Relaxed structures from a DFT study of PhSH adsorbed on hydroxylated monoclinic ZrO2(-111), with 4.5 bridging OH per nm²

They can include metastable forms and reference structures, such as a clean host or a free molecule. Learned potentials proposed many of the starting structures, and made any amorphous part.

A slab (C6H18O78SZr36), relaxed in r2SCAN+rVV10 with the first 45 atoms held:
139
Lattice="11.9703 0 0 -4.9808 11.1149 0 0 0 31" pbc="T T F"
H 0.136 2.003 5.001
H 6.455 5.707 5.001
H 0.808 9.414 5
H 7.439 2.711 5.131
H 1.79 6.416 5.131
H -3.862 10.115 5.135
O -0.314 2.757 5.399
O 6.005 6.461 5.4
O 0.357 10.167 5.4
O 7.946 3.331 5.665
O 2.297 7.037 5.664
O -3.355 10.739 5.665
O 10.665 0.424 6.316
O 5.014 4.129 6.315
O -0.636 7.834 6.316
O 4.149 0.677 6.63
O 8.146 0.699 6.563
Zr 9.684 2.355 6.648
O -1.501 4.382 6.631
O 2.496 4.404 6.561
Zr 4.033 6.059 6.648
O -3.155 8.109 6.562
O 4.819 8.087 6.63
Zr -1.617 9.764 6.647
Zr 3.741 2.632 7.046
Zr -1.91 6.337 7.046
Zr 4.411 10.042 7.046
Zr 6.226 0.108 7.101
Zr 0.575 3.813 7.1
Zr 6.894 7.518 7.101
O 1.75 2.014 7.175
O 8.07 5.719 7.178
O 2.42 9.424 7.178
Zr 0.501 0.4 7.405
Zr 6.821 4.106 7.405
Zr 1.17 7.811 7.405
O 5.89 2.14 7.743
O 0.24 5.845 7.743
O 6.559 9.55 7.743
O -0.659 2.231 8.026
O 5.661 5.936 8.027
O 0.011 9.641 8.027
O 8.57 3.07 8.241
O 2.919 6.775 8.241
O -2.731 10.48 8.24
O 3.791 2.999 8.997
O -1.848 6.717 8.988
O 4.472 10.431 8.977
O 6.671 0.205 9.317
O 1.039 3.895 9.327
O 7.357 7.599 9.308
O 0.25 0.316 9.547
O 6.561 4.022 9.543
O 0.905 7.719 9.546
Zr 6.23 9.438 9.835
Zr 5.551 2.041 9.857
Zr -0.087 5.735 9.856
O -1.402 4.173 10.011
O 4.92 7.873 10.01
O 4.244 0.463 10.057
Zr -0.28 2.341 10.172
Zr 6.037 6.042 10.166
Zr 0.396 9.745 10.167
Zr 8.621 3.562 10.256
Zr 2.969 7.259 10.251
Zr -2.677 10.956 10.28
O 9.744 1.735 10.413
O 4.088 5.43 10.404
O -1.558 9.133 10.433
Zr 8.423 0.169 10.564
Zr 2.782 3.862 10.606
Zr -2.873 7.557 10.57
O 2.467 9.287 10.836
O 1.781 1.857 10.908
O 8.099 5.58 10.883
O 7.305 2.008 11.105
O 1.653 5.695 11.116
O -4.006 9.393 11.101
O 5.215 10.31 11.413
O 4.55 2.913 11.464
O -1.115 6.593 11.457
O -0.237 2.842 12.198
O 6.098 6.514 12.188
O 0.469 10.193 12.193
O 8.986 3.671 12.397
O 3.341 7.37 12.376
O -2.343 11.016 12.482
O 8.105 0.046 12.653
O 2.426 3.754 12.708
O -3.195 7.465 12.678
Zr 1.507 1.773 13.034
Zr 7.832 5.477 13.028
Zr 2.232 9.172 12.994
O 0.911 7.581 13.208
O 0.252 0.167 13.308
Zr 7.785 2.09 13.311
O 6.585 3.885 13.318
Zr 2.086 5.794 13.325
Zr -3.575 9.449 13.292
Zr 5.247 10.672 13.35
Zr 4.576 3.272 13.429
Zr -1.072 7.016 13.404
O 5.846 1.481 13.765
O 9.828 1.522 13.778
Zr -1.347 3.566 13.794
O 4.171 5.245 13.761
Zr 4.962 7.255 13.765
O 6.458 8.867 13.751
Zr -0.552 10.999 13.797
O 0.159 5.225 13.875
O -1.586 8.992 13.996
O 3.304 1.72 14.06
O -2.338 5.495 14.114
O 4 9.178 14.109
O 1.181 9.916 14.657
O 0.368 2.561 14.764
O 6.704 6.292 14.771
O 8.673 3.148 15.032
O 2.977 6.884 15.004
H 7.215 6.921 15.291
H 0.914 3.066 15.38
H 8.223 3.902 15.431
H 2.529 7.646 15.39
O -3.54 10.132 15.48
H 1.407 10.213 15.543
H -4.135 10.874 15.642
H -2.66 10.369 15.926
H 5.874 2.214 16.302
H 5.429 4.646 16.435
S -0.835 11.04 16.512
C 4.888 2.573 16.574
C 4.638 3.937 16.659
C 3.867 1.639 16.814
C 3.374 4.399 17.029
H 3.176 5.461 17.067
C 2.624 2.11 17.236
C 2.383 3.478 17.343
H 1.837 1.402 17.469
H 1.41 3.824 17.68

A slab (C6H18O78SZr36), relaxed in r2SCAN+rVV10 with the first 45 atoms held:
139
Lattice="11.9703 0 0 -4.9808 11.1149 0 0 0 31" pbc="T T F"
H 0.136 2.003 5.001
H 6.455 5.707 5.001
H 0.808 9.414 5
H 7.439 2.711 5.131
H 1.79 6.416 5.131
H -3.862 10.115 5.135
O -0.314 2.757 5.399
O 6.005 6.461 5.4
O 0.357 10.167 5.4
O 7.946 3.331 5.665
O 2.297 7.037 5.664
O -3.355 10.739 5.665
O 10.665 0.424 6.316
O 5.014 4.129 6.315
O -0.636 7.834 6.316
O 4.149 0.677 6.63
O 8.146 0.699 6.563
Zr 9.684 2.355 6.648
O -1.501 4.382 6.631
O 2.496 4.404 6.561
Zr 4.033 6.059 6.648
O -3.155 8.109 6.562
O 4.819 8.087 6.63
Zr -1.617 9.764 6.647
Zr 3.741 2.632 7.046
Zr -1.91 6.337 7.046
Zr 4.411 10.042 7.046
Zr 6.226 0.108 7.101
Zr 0.575 3.813 7.1
Zr 6.894 7.518 7.101
O 1.75 2.014 7.175
O 8.07 5.719 7.178
O 2.42 9.424 7.178
Zr 0.501 0.4 7.405
Zr 6.821 4.106 7.405
Zr 1.17 7.811 7.405
O 5.89 2.14 7.743
O 0.24 5.845 7.743
O 6.559 9.55 7.743
O -0.659 2.231 8.026
O 5.661 5.936 8.027
O 0.011 9.641 8.027
O 8.57 3.07 8.241
O 2.919 6.775 8.241
O -2.731 10.48 8.24
O 3.797 3.008 8.988
O -1.852 6.718 8.987
O 4.466 10.421 8.991
O 6.688 0.196 9.321
O 1.035 3.897 9.315
O 7.353 7.609 9.32
O 0.243 0.315 9.545
O 6.561 4.018 9.546
O 0.911 7.725 9.546
Zr 5.564 2.03 9.844
Zr -0.088 5.734 9.845
Zr 6.225 9.445 9.852
O 4.248 0.462 10.014
O -1.405 4.169 10.01
O 4.915 7.875 10.02
Zr -0.284 2.339 10.166
Zr 6.037 6.045 10.17
Zr 0.389 9.749 10.168
Zr 8.619 3.559 10.262
Zr 2.968 7.258 10.263
Zr -2.678 10.965 10.259
O 9.741 1.73 10.416
O 4.09 5.427 10.412
O -1.558 9.135 10.419
Zr 8.432 0.159 10.596
Zr 2.775 3.864 10.583
Zr -2.875 7.565 10.581
O 1.778 1.87 10.883
O 8.095 5.582 10.882
O 2.448 9.283 10.886
O 7.304 1.993 11.118
O 1.649 5.695 11.108
O -3.994 9.409 11.115
O 4.543 2.882 11.441
O -1.11 6.585 11.442
O 5.215 10.31 11.45
O -0.218 2.841 12.19
O 6.085 6.518 12.195
O 0.437 10.236 12.197
O 8.989 3.67 12.396
O 3.337 7.348 12.392
O -2.305 11.067 12.402
O 8.088 0.043 12.702
O 2.443 3.753 12.686
O -3.201 7.458 12.68
Zr 1.525 1.782 13.016
Zr 7.836 5.492 13.031
Zr 2.199 9.177 13.02
O 0.277 0.181 13.289
Zr 7.771 2.083 13.324
O 6.593 3.874 13.273
Zr 2.114 5.787 13.327
O 0.93 7.584 13.257
Zr -3.538 9.49 13.307
Zr 4.602 3.261 13.379
Zr -1.057 6.966 13.382
Zr 5.269 10.664 13.408
O 9.845 1.533 13.751
Zr -1.35 3.549 13.774
O 4.182 5.212 13.803
Zr 4.976 7.242 13.793
O -1.483 8.922 13.833
O 6.509 8.888 13.771
Zr -0.664 10.954 13.785
O 5.843 1.483 13.872
O 0.188 5.193 13.867
O 3.324 1.766 14.114
O -2.331 5.469 14.118
O 3.996 9.15 14.089
O 0.387 2.56 14.774
O 6.708 6.277 14.752
O 1.067 9.961 14.764
O 8.671 3.118 15.048
O 2.989 6.838 15.032
O -2.615 10.608 15.065
H 0.891 3.216 15.268
H 7.213 6.88 15.325
H 1.604 10.579 15.272
H 1.992 0.325 15.38
H 2.548 7.603 15.421
H 8.222 3.871 15.451
H -0.017 0.113 16.236
H -3.382 9.445 16.292
H 9.74 1.159 16.373
C 6.124 10.629 16.544
C 9.851 0.113 16.635
S 7.859 8.481 16.938
C 6.288 9.285 16.903
C 3.77 10.493 17.072
H 2.805 10.975 17.183
C 5.174 8.543 17.301
C 3.926 9.151 17.39
H 5.286 7.498 17.566
H 3.077 8.565 17.721

A slab (C6H18O78SZr36), relaxed in r2SCAN+rVV10 with the first 45 atoms held:
139
Lattice="11.9703 0 0 -4.9808 11.1149 0 0 0 31" pbc="T T F"
H 0.136 2.003 5.001
H 6.455 5.707 5.001
H 0.808 9.414 5
H 7.439 2.711 5.131
H 1.79 6.416 5.131
H -3.862 10.115 5.135
O -0.314 2.757 5.399
O 6.005 6.461 5.4
O 0.357 10.167 5.4
O 7.946 3.331 5.665
O 2.297 7.037 5.664
O -3.355 10.739 5.665
O 10.665 0.424 6.316
O 5.014 4.129 6.315
O -0.636 7.834 6.316
O 4.149 0.677 6.63
O 8.146 0.699 6.563
Zr 9.684 2.355 6.648
O -1.501 4.382 6.631
O 2.496 4.404 6.561
Zr 4.033 6.059 6.648
O -3.155 8.109 6.562
O 4.819 8.087 6.63
Zr -1.617 9.764 6.647
Zr 3.741 2.632 7.046
Zr -1.91 6.337 7.046
Zr 4.411 10.042 7.046
Zr 6.226 0.108 7.101
Zr 0.575 3.813 7.1
Zr 6.894 7.518 7.101
O 1.75 2.014 7.175
O 8.07 5.719 7.178
O 2.42 9.424 7.178
Zr 0.501 0.4 7.405
Zr 6.821 4.106 7.405
Zr 1.17 7.811 7.405
O 5.89 2.14 7.743
O 0.24 5.845 7.743
O 6.559 9.55 7.743
O -0.659 2.231 8.026
O 5.661 5.936 8.027
O 0.011 9.641 8.027
O 8.57 3.07 8.241
O 2.919 6.775 8.241
O -2.731 10.48 8.24
O 3.798 3.011 8.988
O -1.852 6.721 8.986
O 4.465 10.425 8.991
O 6.69 0.196 9.323
O 1.036 3.899 9.314
O 7.352 7.611 9.32
O 0.242 0.317 9.545
O 6.561 4.018 9.546
O 0.912 7.726 9.546
Zr 5.566 2.029 9.844
Zr -0.088 5.736 9.843
Zr 6.223 9.447 9.856
O 4.248 0.464 10.009
O -1.405 4.171 10.005
O 4.913 7.873 10.016
Zr -0.283 2.341 10.166
Zr 6.037 6.048 10.17
Zr 0.39 9.751 10.168
Zr 8.619 3.561 10.259
Zr 2.969 7.258 10.264
Zr -2.679 10.966 10.258
O 9.743 1.732 10.42
O 4.091 5.428 10.419
O -1.557 9.137 10.418
Zr 8.438 0.156 10.6
Zr 2.775 3.864 10.582
Zr -2.877 7.571 10.579
O 1.779 1.874 10.88
O 8.093 5.587 10.875
O 2.448 9.282 10.889
O 7.308 1.994 11.117
O 1.649 5.696 11.108
O -3.995 9.41 11.114
O 4.539 2.878 11.44
O -1.112 6.583 11.44
O 5.21 10.296 11.452
O -0.209 2.852 12.189
O 6.086 6.532 12.201
O 0.439 10.241 12.195
O 8.994 3.685 12.389
O 3.341 7.35 12.401
O -2.306 11.073 12.394
O 8.09 0.044 12.712
O 2.448 3.754 12.688
O -3.201 7.462 12.68
Zr 1.527 1.781 13.011
Zr 7.846 5.495 13.021
Zr 2.194 9.182 13.02
O 6.59 3.879 13.245
O 0.272 0.185 13.274
Zr 7.765 2.092 13.316
Zr 2.114 5.784 13.327
O 0.931 7.587 13.261
Zr -3.542 9.496 13.32
Zr 4.602 3.263 13.378
Zr -1.055 6.969 13.378
Zr 5.263 10.675 13.427
O 9.844 1.553 13.73
Zr -1.354 3.556 13.768
O 4.183 5.216 13.82
Zr 4.976 7.243 13.798
O -1.473 8.924 13.814
O 6.511 8.889 13.814
Zr -0.679 10.952 13.784
O 5.842 1.493 13.876
O 0.189 5.191 13.87
O 3.321 1.768 14.116
O -2.33 5.477 14.124
O 3.983 9.146 14.108
O 6.718 6.249 14.741
O 0.381 2.55 14.786
O 1.065 9.976 14.77
O 8.66 3.131 15.032
O 2.947 6.824 15.048
O -2.625 10.585 15.035
H 1.574 10.644 15.242
H 0.889 3.221 15.257
H 1.958 0.287 15.357
H 8.207 3.883 15.43
H 7.184 6.777 15.4
H 2.452 7.573 15.4
H 11.617 0.588 16.215
S 5.462 11.051 16.31
H 4.029 8.709 16.843
C 6.03 9.495 16.929
C 5.063 8.5 17.088
H -3.844 9.98 17.078
C 7.362 9.229 17.23
C 5.431 7.243 17.549
H 4.674 6.474 17.645
C 7.719 7.966 17.693
C 6.76 6.973 17.859
H -3.212 7.763 17.92
H 7.047 5.991 18.214

A slab (C6H18O78SZr36), relaxed in r2SCAN+rVV10 with the first 45 atoms held:
139
Lattice="11.9703 0 0 -4.9808 11.1149 0 0 0 31" pbc="T T F"
H 0.136 2.003 5.001
H 6.455 5.707 5.001
H 0.808 9.414 5
H 7.439 2.711 5.131
H 1.79 6.416 5.131
H -3.862 10.115 5.135
O -0.314 2.757 5.399
O 6.005 6.461 5.4
O 0.357 10.167 5.4
O 7.946 3.331 5.665
O 2.297 7.037 5.664
O -3.355 10.739 5.665
O 10.665 0.424 6.316
O 5.014 4.129 6.315
O -0.636 7.834 6.316
O 4.149 0.677 6.63
O 8.146 0.699 6.563
Zr 9.684 2.355 6.648
O -1.501 4.382 6.631
O 2.496 4.404 6.561
Zr 4.033 6.059 6.648
O -3.155 8.109 6.562
O 4.819 8.087 6.63
Zr -1.617 9.764 6.647
Zr 3.741 2.632 7.046
Zr -1.91 6.337 7.046
Zr 4.411 10.042 7.046
Zr 6.226 0.108 7.101
Zr 0.575 3.813 7.1
Zr 6.894 7.518 7.101
O 1.75 2.014 7.175
O 8.07 5.719 7.178
O 2.42 9.424 7.178
Zr 0.501 0.4 7.405
Zr 6.821 4.106 7.405
Zr 1.17 7.811 7.405
O 5.89 2.14 7.743
O 0.24 5.845 7.743
O 6.559 9.55 7.743
O -0.659 2.231 8.026
O 5.661 5.936 8.027
O 0.011 9.641 8.027
O 8.57 3.07 8.241
O 2.919 6.775 8.241
O -2.731 10.48 8.24
O 3.79 3 8.996
O -1.848 6.717 8.988
O 4.471 10.431 8.978
O 6.671 0.204 9.317
O 1.038 3.896 9.327
O 7.356 7.599 9.308
O 0.249 0.316 9.547
O 6.56 4.021 9.543
O 0.904 7.719 9.546
Zr 6.228 9.438 9.835
Zr 5.551 2.041 9.856
Zr -0.088 5.735 9.856
O -1.403 4.173 10.011
O 4.919 7.872 10.01
O 4.244 0.462 10.057
Zr -0.281 2.341 10.172
Zr 6.036 6.042 10.167
Zr 0.395 9.745 10.168
Zr 8.62 3.562 10.257
Zr 2.968 7.259 10.252
Zr -2.679 10.955 10.28
O 9.743 1.735 10.413
O 4.087 5.429 10.404
O -1.559 9.133 10.432
Zr 8.422 0.168 10.565
Zr 2.781 3.863 10.605
Zr -2.874 7.557 10.57
O 2.465 9.287 10.838
O 1.78 1.857 10.907
O 8.098 5.58 10.883
O 7.304 2.008 11.106
O 1.652 5.696 11.116
O -4.007 9.392 11.101
O 5.212 10.308 11.413
O 4.548 2.912 11.463
O -1.115 6.594 11.458
O -0.239 2.843 12.197
O 6.097 6.515 12.188
O 0.467 10.194 12.194
O 8.985 3.671 12.398
O 3.338 7.369 12.378
O -2.345 11.015 12.481
O 8.102 0.046 12.654
O 2.424 3.754 12.707
O -3.196 7.465 12.678
Zr 1.504 1.772 13.032
Zr 7.83 5.477 13.028
Zr 2.229 9.172 12.995
O 0.91 7.582 13.214
O 0.249 0.166 13.302
Zr 7.784 2.09 13.313
O 6.583 3.884 13.316
Zr 2.085 5.793 13.327
Zr -3.578 9.449 13.291
Zr 4.574 3.271 13.426
Zr -1.074 7.016 13.404
Zr 5.245 10.672 13.35
O 5.844 1.483 13.772
O 9.826 1.522 13.778
Zr -1.349 3.566 13.794
O 4.17 5.243 13.759
Zr 4.96 7.255 13.766
O 6.456 8.867 13.753
Zr -0.555 11 13.798
O 0.157 5.224 13.873
O -1.588 8.993 13.997
O 3.301 1.718 14.056
O -2.34 5.495 14.115
O 3.997 9.178 14.111
O 1.176 9.916 14.662
O 0.364 2.557 14.761
O 6.699 6.288 14.772
O 8.673 3.149 15.032
O 2.981 6.879 15.007
H 7.211 6.913 15.297
H 0.907 3.049 15.39
H 8.222 3.902 15.432
H 2.535 7.641 15.394
O -3.539 10.141 15.477
H 1.421 10.236 15.534
H -4.126 10.891 15.636
H -2.656 10.37 15.923
H 5.765 2.31 16.292
H 5.215 4.719 16.459
S -0.838 11.058 16.512
C 4.768 2.623 16.579
C 4.458 3.974 16.683
C 3.793 1.642 16.824
C 3.18 4.376 17.075
H 2.94 5.428 17.132
C 2.537 2.053 17.27
C 2.236 3.408 17.394
H 1.787 1.308 17.511
H 1.254 3.706 17.748

A slab (C6H18O78SZr36), relaxed in r2SCAN+rVV10 with the first 45 atoms held:
139
Lattice="11.9703 0 0 -4.9808 11.1149 0 0 0 31" pbc="T T F"
H 0.136 2.003 5.001
H 6.455 5.707 5.001
H 0.808 9.414 5
H 7.439 2.711 5.131
H 1.79 6.416 5.131
H -3.862 10.115 5.135
O -0.314 2.757 5.399
O 6.005 6.461 5.4
O 0.357 10.167 5.4
O 7.946 3.331 5.665
O 2.297 7.037 5.664
O -3.355 10.739 5.665
O 10.665 0.424 6.316
O 5.014 4.129 6.315
O -0.636 7.834 6.316
O 4.149 0.677 6.63
O 8.146 0.699 6.563
Zr 9.684 2.355 6.648
O -1.501 4.382 6.631
O 2.496 4.404 6.561
Zr 4.033 6.059 6.648
O -3.155 8.109 6.562
O 4.819 8.087 6.63
Zr -1.617 9.764 6.647
Zr 3.741 2.632 7.046
Zr -1.91 6.337 7.046
Zr 4.411 10.042 7.046
Zr 6.226 0.108 7.101
Zr 0.575 3.813 7.1
Zr 6.894 7.518 7.101
O 1.75 2.014 7.175
O 8.07 5.719 7.178
O 2.42 9.424 7.178
Zr 0.501 0.4 7.405
Zr 6.821 4.106 7.405
Zr 1.17 7.811 7.405
O 5.89 2.14 7.743
O 0.24 5.845 7.743
O 6.559 9.55 7.743
O -0.659 2.231 8.026
O 5.661 5.936 8.027
O 0.011 9.641 8.027
O 8.57 3.07 8.241
O 2.919 6.775 8.241
O -2.731 10.48 8.24
O 3.798 3.015 8.986
O -1.854 6.72 8.992
O 4.467 10.419 8.99
O 6.686 0.193 9.315
O 1.032 3.904 9.318
O 7.36 7.608 9.324
O 0.241 0.311 9.545
O 6.562 4.02 9.546
O 0.912 7.727 9.546
Zr 5.563 2.029 9.843
Zr 6.234 9.438 9.846
Zr -0.097 5.742 9.856
O 4.245 0.464 10.007
O -1.407 4.168 10.014
O 4.918 7.874 10.011
Zr -0.284 2.34 10.163
Zr 6.04 6.047 10.171
Zr 0.387 9.749 10.166
Zr 8.617 3.554 10.263
Zr 2.971 7.262 10.26
Zr -2.681 10.967 10.258
O 9.74 1.722 10.415
O 4.094 5.431 10.421
O -1.558 9.14 10.421
Zr 8.425 0.157 10.585
Zr 2.772 3.866 10.579
Zr -2.863 7.564 10.602
O 1.773 1.878 10.874
O 8.097 5.578 10.889
O 2.448 9.283 10.886
O 7.3 1.988 11.11
O 1.655 5.705 11.11
O -3.995 9.405 11.124
O 4.534 2.874 11.437
O 5.213 10.292 11.444
O -1.107 6.588 11.458
O -0.23 2.82 12.19
O 6.091 6.543 12.197
O 0.457 10.261 12.188
O 8.992 3.646 12.393
O 3.345 7.373 12.397
O -2.317 11.091 12.392
O 8.096 0.047 12.694
O 2.442 3.754 12.68
O -3.211 7.453 12.709
Zr 1.521 1.787 13.015
Zr 7.845 5.482 13.026
Zr 2.196 9.188 13.023
O 6.585 3.873 13.237
O 0.272 0.179 13.285
Zr 7.765 2.083 13.328
Zr 2.113 5.79 13.319
O 0.938 7.591 13.268
Zr -3.538 9.497 13.321
Zr 4.598 3.267 13.371
Zr -1.053 6.97 13.432
Zr 5.269 10.668 13.383
O -1.471 8.961 13.736
O 9.838 1.512 13.806
Zr -1.35 3.535 13.776
O 0.2 5.17 13.836
O 4.182 5.219 13.786
Zr 4.975 7.247 13.789
Zr -0.681 10.976 13.757
O 5.841 1.489 13.872
O 6.506 8.905 13.868
O 3.319 1.774 14.115
O -2.327 5.443 14.103
O 3.987 9.175 14.127
O 6.698 6.243 14.744
O 0.394 2.571 14.77
O 1.028 9.966 14.783
O 8.636 3.136 15.038
O 3.006 6.837 15.036
O -2.616 10.553 15.054
H 0.909 3.236 15.239
H 1.541 10.613 15.279
H 1.923 0.21 15.428
H 8.193 3.898 15.43
H 7.194 6.762 15.389
H 2.558 7.592 15.434
H -0.72 8.653 16.187
S -0.554 7.326 16.324
H -2.965 8.942 16.73
C -2.159 6.959 16.977
C -3.156 7.93 17.072
H -1.639 4.895 17.299
C -2.412 5.65 17.382
C 7.572 7.582 17.595
H 6.8 8.34 17.671
C 8.31 5.314 17.888
C 7.313 6.278 18.003
H 8.119 4.292 18.193
H 6.34 6.012 18.394

A slab (C6H18O78SZr36), relaxed in r2SCAN+rVV10 with the first 45 atoms held:
139
Lattice="11.9703 0 0 -4.9808 11.1149 0 0 0 31" pbc="T T F"
H 0.136 2.003 5.001
H 6.455 5.707 5.001
H 0.808 9.414 5
H 7.439 2.711 5.131
H 1.79 6.416 5.131
H -3.862 10.115 5.135
O -0.314 2.757 5.399
O 6.005 6.461 5.4
O 0.357 10.167 5.4
O 7.946 3.331 5.665
O 2.297 7.037 5.664
O -3.355 10.739 5.665
O 10.665 0.424 6.316
O 5.014 4.129 6.315
O -0.636 7.834 6.316
O 4.149 0.677 6.63
O 8.146 0.699 6.563
Zr 9.684 2.355 6.648
O -1.501 4.382 6.631
O 2.496 4.404 6.561
Zr 4.033 6.059 6.648
O -3.155 8.109 6.562
O 4.819 8.087 6.63
Zr -1.617 9.764 6.647
Zr 3.741 2.632 7.046
Zr -1.91 6.337 7.046
Zr 4.411 10.042 7.046
Zr 6.226 0.108 7.101
Zr 0.575 3.813 7.1
Zr 6.894 7.518 7.101
O 1.75 2.014 7.175
O 8.07 5.719 7.178
O 2.42 9.424 7.178
Zr 0.501 0.4 7.405
Zr 6.821 4.106 7.405
Zr 1.17 7.811 7.405
O 5.89 2.14 7.743
O 0.24 5.845 7.743
O 6.559 9.55 7.743
O -0.659 2.231 8.026
O 5.661 5.936 8.027
O 0.011 9.641 8.027
O 8.57 3.07 8.241
O 2.919 6.775 8.241
O -2.731 10.48 8.24
O 3.796 3.009 8.988
O -1.854 6.717 8.986
O 4.467 10.42 8.992
O 6.689 0.198 9.322
O 1.034 3.898 9.315
O 7.353 7.608 9.321
O 0.242 0.317 9.544
O 6.562 4.017 9.546
O 0.911 7.724 9.546
Zr 5.563 2.03 9.845
Zr -0.088 5.734 9.842
Zr 6.227 9.445 9.852
O 4.248 0.465 10.01
O -1.404 4.168 10.014
O 4.916 7.875 10.021
Zr -0.284 2.338 10.166
Zr 6.036 6.044 10.17
Zr 0.39 9.75 10.169
Zr 8.62 3.555 10.262
Zr 2.968 7.26 10.265
Zr -2.679 10.968 10.259
O 9.741 1.728 10.418
O 4.09 5.429 10.412
O -1.559 9.136 10.417
Zr 8.431 0.155 10.595
Zr 2.774 3.864 10.583
Zr -2.876 7.57 10.581
O 1.775 1.875 10.885
O 8.097 5.577 10.881
O 2.449 9.283 10.886
O 7.303 1.994 11.124
O 1.649 5.694 11.108
O -3.995 9.411 11.111
O 4.543 2.888 11.439
O -1.112 6.583 11.435
O 5.22 10.309 11.456
O -0.226 2.83 12.196
O 6.087 6.517 12.197
O 0.439 10.24 12.19
O 8.988 3.659 12.403
O 3.341 7.349 12.394
O -2.307 11.077 12.394
O 8.094 0.046 12.697
O 2.443 3.752 12.688
O -3.207 7.457 12.679
Zr 1.527 1.779 13.023
Zr 7.842 5.487 13.019
Zr 2.19 9.187 13.027
O 0.935 7.579 13.248
O 0.272 0.181 13.297
Zr 7.762 2.076 13.324
O 6.595 3.878 13.29
Zr 2.117 5.787 13.327
Zr -3.531 9.498 13.313
Zr 4.598 3.259 13.379
Zr -1.052 6.967 13.372
Zr 5.27 10.665 13.413
O 5.831 1.491 13.84
O 9.825 1.526 13.81
Zr -1.342 3.554 13.776
O 4.186 5.215 13.808
Zr 4.969 7.243 13.793
O -1.469 8.919 13.789
O 6.52 8.882 13.808
Zr -0.67 10.95 13.79
O 0.19 5.19 13.865
O 3.319 1.768 14.124
O -2.327 5.473 14.111
O 3.997 9.152 14.089
O 1.058 9.968 14.746
O 0.383 2.565 14.778
O 6.72 6.272 14.766
O 2.988 6.841 15.033
O -2.613 10.561 15.033
O 8.685 3.176 15.066
H 0.895 3.208 15.281
H 7.211 6.941 15.256
H 1.576 10.588 15.29
H 1.959 0.246 15.386
H 8.248 3.952 15.44
H 2.55 7.606 15.425
H 8.448 1.726 16.224
H 10.696 0.871 16.323
H -4.489 10.272 16.563
C 5.457 10.979 16.635
S 7.79 0.69 16.831
C 6.451 10.017 16.781
C 4.131 10.646 16.936
C 6.139 8.729 17.203
H 6.924 7.994 17.337
C 3.816 9.353 17.353
C 4.816 8.399 17.479
H 2.787 9.097 17.578
H 4.558 7.396 17.796

A slab (C6H18O78SZr36), relaxed in r2SCAN+rVV10 with the first 45 atoms held:
139
Lattice="11.9703 0 0 -4.9808 11.1149 0 0 0 31" pbc="T T F"
H 0.136 2.003 5.001
H 6.455 5.707 5.001
H 0.808 9.414 5
H 7.439 2.711 5.131
H 1.79 6.416 5.131
H -3.862 10.115 5.135
O -0.314 2.757 5.399
O 6.005 6.461 5.4
O 0.357 10.167 5.4
O 7.946 3.331 5.665
O 2.297 7.037 5.664
O -3.355 10.739 5.665
O 10.665 0.424 6.316
O 5.014 4.129 6.315
O -0.636 7.834 6.316
O 4.149 0.677 6.63
O 8.146 0.699 6.563
Zr 9.684 2.355 6.648
O -1.501 4.382 6.631
O 2.496 4.404 6.561
Zr 4.033 6.059 6.648
O -3.155 8.109 6.562
O 4.819 8.087 6.63
Zr -1.617 9.764 6.647
Zr 3.741 2.632 7.046
Zr -1.91 6.337 7.046
Zr 4.411 10.042 7.046
Zr 6.226 0.108 7.101
Zr 0.575 3.813 7.1
Zr 6.894 7.518 7.101
O 1.75 2.014 7.175
O 8.07 5.719 7.178
O 2.42 9.424 7.178
Zr 0.501 0.4 7.405
Zr 6.821 4.106 7.405
Zr 1.17 7.811 7.405
O 5.89 2.14 7.743
O 0.24 5.845 7.743
O 6.559 9.55 7.743
O -0.659 2.231 8.026
O 5.661 5.936 8.027
O 0.011 9.641 8.027
O 8.57 3.07 8.241
O 2.919 6.775 8.241
O -2.731 10.48 8.24
O 3.797 3.009 8.989
O -1.852 6.72 8.986
O 4.466 10.425 8.992
O 6.691 0.198 9.324
O 1.036 3.898 9.315
O 7.351 7.609 9.319
O 0.242 0.317 9.545
O 6.561 4.016 9.545
O 0.911 7.725 9.547
Zr 5.565 2.028 9.845
Zr -0.088 5.734 9.842
Zr 6.222 9.447 9.857
O 4.248 0.464 10.01
O -1.405 4.169 10.007
O 4.913 7.873 10.014
Zr -0.283 2.339 10.166
Zr 6.035 6.045 10.163
Zr 0.39 9.752 10.171
Zr 8.62 3.558 10.258
Zr 2.967 7.259 10.263
Zr -2.68 10.967 10.26
O 9.743 1.73 10.421
O 4.089 5.427 10.415
O -1.557 9.137 10.42
Zr 8.438 0.154 10.603
Zr 2.774 3.862 10.585
Zr -2.878 7.572 10.578
O 1.777 1.874 10.886
O 8.094 5.583 10.874
O 2.446 9.284 10.889
O 7.305 1.995 11.124
O 1.649 5.693 11.11
O -3.996 9.41 11.11
O 4.542 2.882 11.443
O -1.116 6.58 11.437
O 5.213 10.293 11.459
O -0.214 2.849 12.189
O 6.09 6.525 12.19
O 0.439 10.248 12.196
O 8.984 3.681 12.392
O 3.341 7.351 12.392
O -2.307 11.078 12.397
O 8.091 0.044 12.709
O 2.445 3.752 12.694
O -3.209 7.458 12.679
Zr 1.525 1.778 13.023
Zr 7.841 5.492 13.014
Zr 2.194 9.188 13.027
O 0.935 7.578 13.239
O 0.268 0.181 13.271
Zr 7.761 2.088 13.321
O 6.591 3.885 13.282
Zr 2.115 5.788 13.328
Zr -3.538 9.495 13.318
Zr 4.598 3.258 13.382
Zr -1.052 6.972 13.371
Zr 5.266 10.675 13.434
O 9.828 1.552 13.744
Zr -1.352 3.566 13.758
O 4.187 5.217 13.805
Zr 4.969 7.24 13.775
O -1.469 8.924 13.786
O 6.519 8.874 13.833
Zr -0.677 10.952 13.788
O 5.836 1.495 13.867
O 0.191 5.194 13.871
O 3.316 1.764 14.127
O -2.331 5.48 14.114
O 3.992 9.148 14.102
O 1.048 9.952 14.743
O 0.359 2.557 14.784
O 6.715 6.275 14.769
O 2.99 6.841 15.038
O -2.645 10.541 15.035
O 8.68 3.151 15.051
H 7.231 6.941 15.236
H 0.874 3.209 15.273
H 1.888 0.181 15.433
H 8.238 3.925 15.421
H 2.549 7.606 15.428
H 1.541 10.477 15.386
H 10.618 1.229 16.201
S 5.773 11.012 16.324
H 8.361 1.546 16.686
C 8.154 0.541 17.039
C 4.159 10.672 16.966
H 4.649 8.605 17.32
C 3.886 9.372 17.387
C 6.902 0.216 17.555
H 6.14 0.985 17.61
C 2.63 9.059 17.888
C 1.644 10.037 17.981
H 2.424 8.044 18.207
H 0.664 9.788 18.368
